Relaxed structures from a DFT study of CH2 adsorbed on Ru(10-15)

They can include metastable forms and reference structures, such as a clean host or a free molecule. Learned potentials proposed many of the starting structures, and made any amorphous part.

A slab (CH2Ru80), relaxed in rev-vdW-DF2 with the first 40 atoms held:
83
Lattice="12.5651 0 0 -1.1695 10.7792 0 0 0 22.5" pbc="T T F"
Ru 6.883 0.747 6
Ru 6.591 3.442 6
Ru 6.299 6.136 6
Ru 6.006 8.831 6
Ru 0.308 0.034 6.134
Ru 0.016 2.728 6.134
Ru -0.276 5.423 6.134
Ru -0.569 8.118 6.134
Ru 4.544 1.856 6.804
Ru 4.252 4.551 6.804
Ru 3.96 7.246 6.804
Ru 3.667 9.941 6.804
Ru 10.535 1.143 6.937
Ru 10.242 3.838 6.937
Ru 9.95 6.533 6.937
Ru 9.657 9.227 6.937
Ru 2.498 0.271 7.607
Ru 2.205 2.966 7.607
Ru 1.913 5.661 7.607
Ru 1.621 8.355 7.607
Ru 8.196 2.252 7.741
Ru 7.903 4.947 7.741
Ru 7.611 7.642 7.741
Ru 7.318 10.337 7.741
Ru 0.159 1.381 8.411
Ru -0.134 4.075 8.411
Ru -0.426 6.77 8.411
Ru -0.718 9.465 8.411
Ru 6.149 0.667 8.544
Ru 5.857 3.362 8.544
Ru 5.564 6.057 8.544
Ru 5.272 8.752 8.544
Ru 10.385 2.49 9.214
Ru 10.092 5.185 9.214
Ru 9.8 7.88 9.214
Ru 9.508 10.574 9.214
Ru 3.81 1.777 9.348
Ru 3.518 4.471 9.348
Ru 3.225 7.166 9.348
Ru 2.933 9.861 9.348
Ru 8.348 0.902 10.009
Ru 8.059 3.601 10.016
Ru 7.762 6.299 10.009
Ru 7.472 8.991 10.01
Ru 1.766 0.189 10.109
Ru 1.475 2.886 10.113
Ru 1.181 5.583 10.109
Ru 0.889 8.275 10.11
Ru 5.999 2.019 10.802
Ru 5.708 4.706 10.802
Ru 5.419 7.4 10.793
Ru 5.126 10.105 10.792
Ru 11.973 1.297 10.932
Ru 11.675 3.993 10.934
Ru 11.386 6.691 10.934
Ru 11.09 9.384 10.936
Ru 3.642 3.122 11.608
Ru 3.923 0.433 11.656
Ru 9.623 2.407 11.744
Ru 9.33 5.104 11.746
Ru 3.339 5.808 11.658
Ru 9.047 7.8 11.74
Ru 3.047 8.51 11.651
Ru 8.756 10.491 11.739
Ru 1.58 1.535 12.318
Ru 1.283 4.227 12.317
Ru 0.993 6.925 12.322
Ru 0.702 9.616 12.321
Ru 7.542 0.829 12.48
Ru 7.309 3.519 12.457
Ru 6.96 6.2 12.48
Ru 6.675 8.905 12.465
Ru 11.886 2.651 13.077
Ru 11.592 5.349 13.077
Ru 11.31 8.044 13.08
Ru 11.013 10.74 13.079
Ru 4.737 7.325 13.226
Ru 4.445 10.031 13.226
Ru 5.332 1.844 13.295
Ru 5.019 4.733 13.295
C 5.015 3.272 14.703
H 4.01 3.162 15.156
H 5.827 3.36 15.445

A slab (CH2Ru80), relaxed in rev-vdW-DF2 with the first 40 atoms held:
83
Lattice="12.5651 0 0 -1.1695 10.7792 0 0 0 22.5" pbc="T T F"
Ru 6.883 0.747 6
Ru 6.591 3.442 6
Ru 6.299 6.136 6
Ru 6.006 8.831 6
Ru 0.308 0.034 6.134
Ru 0.016 2.728 6.134
Ru -0.276 5.423 6.134
Ru -0.569 8.118 6.134
Ru 4.544 1.856 6.804
Ru 4.252 4.551 6.804
Ru 3.96 7.246 6.804
Ru 3.667 9.941 6.804
Ru 10.535 1.143 6.937
Ru 10.242 3.838 6.937
Ru 9.95 6.533 6.937
Ru 9.657 9.227 6.937
Ru 2.498 0.271 7.607
Ru 2.205 2.966 7.607
Ru 1.913 5.661 7.607
Ru 1.621 8.355 7.607
Ru 8.196 2.252 7.741
Ru 7.903 4.947 7.741
Ru 7.611 7.642 7.741
Ru 7.318 10.337 7.741
Ru 0.159 1.381 8.411
Ru -0.134 4.075 8.411
Ru -0.426 6.77 8.411
Ru -0.718 9.465 8.411
Ru 6.149 0.667 8.544
Ru 5.857 3.362 8.544
Ru 5.564 6.057 8.544
Ru 5.272 8.752 8.544
Ru 10.385 2.49 9.214
Ru 10.092 5.185 9.214
Ru 9.8 7.88 9.214
Ru 9.508 10.574 9.214
Ru 3.81 1.777 9.348
Ru 3.518 4.471 9.348
Ru 3.225 7.166 9.348
Ru 2.933 9.861 9.348
Ru 8.348 0.905 10.008
Ru 8.057 3.602 10.01
Ru 7.757 6.293 9.996
Ru 7.472 8.988 10.012
Ru 1.77 0.198 10.112
Ru 1.475 2.883 10.113
Ru 1.175 5.587 10.122
Ru 0.89 8.272 10.122
Ru 6.009 2.016 10.792
Ru 5.711 4.708 10.795
Ru 5.414 7.403 10.797
Ru 5.123 10.1 10.797
Ru 11.963 1.295 10.941
Ru 11.678 3.98 10.931
Ru 11.383 6.704 10.921
Ru 11.091 9.39 10.919
Ru 3.923 0.423 11.647
Ru 3.631 3.121 11.647
Ru 3.333 5.817 11.648
Ru 3.045 8.507 11.645
Ru 9.63 2.407 11.742
Ru 9.335 5.103 11.744
Ru 9.042 7.798 11.746
Ru 8.754 10.489 11.737
Ru 1.566 1.528 12.324
Ru 1.302 4.192 12.316
Ru 0.718 9.657 12.308
Ru 1.031 6.918 12.387
Ru 7.55 0.819 12.47
Ru 7.258 3.514 12.471
Ru 6.966 6.207 12.469
Ru 6.67 8.904 12.47
Ru 11.884 2.649 13.086
Ru 11.559 5.305 13.096
Ru 11.268 8.085 13.136
Ru 11.014 10.709 13.085
Ru 5.319 1.939 13.225
Ru 5.03 4.637 13.228
Ru 4.728 7.33 13.23
Ru 4.445 10.025 13.232
C -0.034 6.878 14.21
H -0.453 5.915 14.772
H 0.62 7.285 15.001

A slab (CH2Ru80), relaxed in rev-vdW-DF2 with the first 40 atoms held:
83
Lattice="12.5651 0 0 -1.1695 10.7792 0 0 0 22.5" pbc="T T F"
Ru 6.883 0.747 6
Ru 6.591 3.442 6
Ru 6.299 6.136 6
Ru 6.006 8.831 6
Ru 0.308 0.034 6.134
Ru 0.016 2.728 6.134
Ru -0.276 5.423 6.134
Ru -0.569 8.118 6.134
Ru 4.544 1.856 6.804
Ru 4.252 4.551 6.804
Ru 3.96 7.246 6.804
Ru 3.667 9.941 6.804
Ru 10.535 1.143 6.937
Ru 10.242 3.838 6.937
Ru 9.95 6.533 6.937
Ru 9.657 9.227 6.937
Ru 2.498 0.271 7.607
Ru 2.205 2.966 7.607
Ru 1.913 5.661 7.607
Ru 1.621 8.355 7.607
Ru 8.196 2.252 7.741
Ru 7.903 4.947 7.741
Ru 7.611 7.642 7.741
Ru 7.318 10.337 7.741
Ru 0.159 1.381 8.411
Ru -0.134 4.075 8.411
Ru -0.426 6.77 8.411
Ru -0.718 9.465 8.411
Ru 6.149 0.667 8.544
Ru 5.857 3.362 8.544
Ru 5.564 6.057 8.544
Ru 5.272 8.752 8.544
Ru 10.385 2.49 9.214
Ru 10.092 5.185 9.214
Ru 9.8 7.88 9.214
Ru 9.508 10.574 9.214
Ru 3.81 1.777 9.348
Ru 3.518 4.471 9.348
Ru 3.225 7.166 9.348
Ru 2.933 9.861 9.348
Ru 8.347 0.904 10.004
Ru 8.055 3.601 10.007
Ru 7.762 6.297 10.004
Ru 7.487 8.992 10.022
Ru 1.761 0.189 10.11
Ru 1.478 2.887 10.114
Ru 1.176 5.581 10.11
Ru 0.89 8.276 10.114
Ru 5.998 2.011 10.794
Ru 5.704 4.713 10.794
Ru 5.411 7.398 10.795
Ru 5.117 10.105 10.795
Ru 11.967 1.302 10.934
Ru 11.677 3.992 10.934
Ru 11.386 6.688 10.934
Ru 11.093 9.383 10.935
Ru 3.9 0.435 11.617
Ru 3.318 5.8 11.619
Ru 3.05 8.511 11.644
Ru 9.624 2.406 11.742
Ru 3.644 3.122 11.652
Ru 9.334 5.104 11.743
Ru 9.055 7.79 11.735
Ru 8.761 10.502 11.735
Ru 1.574 1.538 12.323
Ru 1.283 4.223 12.324
Ru 0.998 6.923 12.318
Ru 0.705 9.618 12.318
Ru 7.568 0.863 12.458
Ru 7.247 3.513 12.47
Ru 6.992 6.174 12.458
Ru 6.696 8.906 12.495
Ru 11.884 2.654 13.082
Ru 11.595 5.349 13.079
Ru 11.304 8.042 13.083
Ru 11.015 10.737 13.079
Ru 5.321 1.927 13.225
Ru 5.027 4.649 13.225
Ru 4.766 7.346 13.252
Ru 4.476 10.017 13.252
C 5.639 8.793 14.449
H 6.809 8.918 14.429
H 5.445 8.772 15.535

A slab (CH2Ru80), relaxed in rev-vdW-DF2 with the first 40 atoms held:
83
Lattice="12.5651 0 0 -1.1695 10.7792 0 0 0 22.5" pbc="T T F"
Ru 6.883 0.747 6
Ru 6.591 3.442 6
Ru 6.299 6.136 6
Ru 6.006 8.831 6
Ru 0.308 0.034 6.134
Ru 0.016 2.728 6.134
Ru -0.276 5.423 6.134
Ru -0.569 8.118 6.134
Ru 4.544 1.856 6.804
Ru 4.252 4.551 6.804
Ru 3.96 7.246 6.804
Ru 3.667 9.941 6.804
Ru 10.535 1.143 6.937
Ru 10.242 3.838 6.937
Ru 9.95 6.533 6.937
Ru 9.657 9.227 6.937
Ru 2.498 0.271 7.607
Ru 2.205 2.966 7.607
Ru 1.913 5.661 7.607
Ru 1.621 8.355 7.607
Ru 8.196 2.252 7.741
Ru 7.903 4.947 7.741
Ru 7.611 7.642 7.741
Ru 7.318 10.337 7.741
Ru 0.159 1.381 8.411
Ru -0.134 4.075 8.411
Ru -0.426 6.77 8.411
Ru -0.718 9.465 8.411
Ru 6.149 0.667 8.544
Ru 5.857 3.362 8.544
Ru 5.564 6.057 8.544
Ru 5.272 8.752 8.544
Ru 10.385 2.49 9.214
Ru 10.092 5.185 9.214
Ru 9.8 7.88 9.214
Ru 9.508 10.574 9.214
Ru 3.81 1.777 9.348
Ru 3.518 4.471 9.348
Ru 3.225 7.166 9.348
Ru 2.933 9.861 9.348
Ru 8.352 0.906 10.011
Ru 8.054 3.603 10.007
Ru 7.767 6.296 10.013
Ru 7.469 8.988 10.007
Ru 1.766 0.185 10.111
Ru 1.473 2.892 10.111
Ru 1.183 5.575 10.117
Ru 0.89 8.281 10.117
Ru 6 2.014 10.796
Ru 5.712 4.71 10.793
Ru 5.412 7.405 10.798
Ru 5.127 10.1 10.795
Ru 11.979 1.3 10.944
Ru 11.666 4 10.937
Ru 11.385 6.689 10.937
Ru 11.083 9.374 10.938
Ru 3.928 0.424 11.645
Ru 3.634 3.122 11.647
Ru 3.343 5.817 11.644
Ru 3.052 8.51 11.644
Ru 9.64 2.413 11.721
Ru 9.343 5.096 11.743
Ru 9.049 7.806 11.741
Ru 8.763 10.489 11.722
Ru 1.6 1.537 12.299
Ru 1.269 4.227 12.342
Ru 1 6.924 12.321
Ru 0.685 9.615 12.342
Ru 7.546 0.821 12.471
Ru 7.259 3.516 12.467
Ru 6.961 6.209 12.473
Ru 6.674 8.904 12.469
Ru 12.205 0.016 13.147
Ru 11.925 2.602 13.147
Ru 11.602 5.361 13.088
Ru 11.312 8.031 13.088
Ru 5.326 1.943 13.23
Ru 5.03 4.635 13.228
Ru 4.74 7.331 13.233
Ru 4.447 10.026 13.229
C 11.448 1.242 14.628
H 10.38 1.128 14.873
H 12.088 1.308 15.526

A slab (CH2Ru80), relaxed in rev-vdW-DF2 with the first 40 atoms held:
83
Lattice="12.5651 0 0 -1.1695 10.7792 0 0 0 22.5" pbc="T T F"
Ru 6.883 0.747 6
Ru 6.591 3.442 6
Ru 6.299 6.136 6
Ru 6.006 8.831 6
Ru 0.308 0.034 6.134
Ru 0.016 2.728 6.134
Ru -0.276 5.423 6.134
Ru -0.569 8.118 6.134
Ru 4.544 1.856 6.804
Ru 4.252 4.551 6.804
Ru 3.96 7.246 6.804
Ru 3.667 9.941 6.804
Ru 10.535 1.143 6.937
Ru 10.242 3.838 6.937
Ru 9.95 6.533 6.937
Ru 9.657 9.227 6.937
Ru 2.498 0.271 7.607
Ru 2.205 2.966 7.607
Ru 1.913 5.661 7.607
Ru 1.621 8.355 7.607
Ru 8.196 2.252 7.741
Ru 7.903 4.947 7.741
Ru 7.611 7.642 7.741
Ru 7.318 10.337 7.741
Ru 0.159 1.381 8.411
Ru -0.134 4.075 8.411
Ru -0.426 6.77 8.411
Ru -0.718 9.465 8.411
Ru 6.149 0.667 8.544
Ru 5.857 3.362 8.544
Ru 5.564 6.057 8.544
Ru 5.272 8.752 8.544
Ru 10.385 2.49 9.214
Ru 10.092 5.185 9.214
Ru 9.8 7.88 9.214
Ru 9.508 10.574 9.214
Ru 3.81 1.777 9.348
Ru 3.518 4.471 9.348
Ru 3.225 7.166 9.348
Ru 2.933 9.861 9.348
Ru 8.348 0.906 10.01
Ru 8.059 3.601 10.009
Ru 7.763 6.295 10.009
Ru 7.463 8.99 10.001
Ru 1.769 0.194 10.115
Ru 1.473 2.887 10.113
Ru 1.182 5.579 10.114
Ru 0.89 8.273 10.115
Ru 5.999 2.015 10.794
Ru 5.705 4.709 10.798
Ru 5.419 7.406 10.799
Ru 5.125 10.1 10.8
Ru 11.971 1.298 10.94
Ru 11.671 3.993 10.938
Ru 11.385 6.689 10.94
Ru 11.107 9.385 10.922
Ru 3.923 0.428 11.649
Ru 3.64 3.127 11.638
Ru 3.344 5.808 11.644
Ru 3.042 8.51 11.645
Ru 9.626 2.405 11.74
Ru 9.332 5.106 11.74
Ru 9.056 7.8 11.783
Ru 8.765 10.494 11.781
Ru 1.59 1.536 12.326
Ru 1.277 4.228 12.326
Ru 1.005 6.921 12.327
Ru 0.71 9.62 12.33
Ru 7.531 0.831 12.474
Ru 7.26 3.515 12.47
Ru 6.949 6.197 12.475
Ru 6.64 8.902 12.476
Ru 11.903 2.667 13.085
Ru 11.612 5.337 13.084
Ru 11.327 8.056 13.093
Ru 11.036 10.731 13.093
Ru 5.315 1.94 13.23
Ru 5.027 4.635 13.234
Ru 4.718 7.324 13.227
Ru 4.426 10.028 13.229
C 9.283 9.188 13.409
H 8.56 9.112 14.246
H 10.275 9.293 14.167
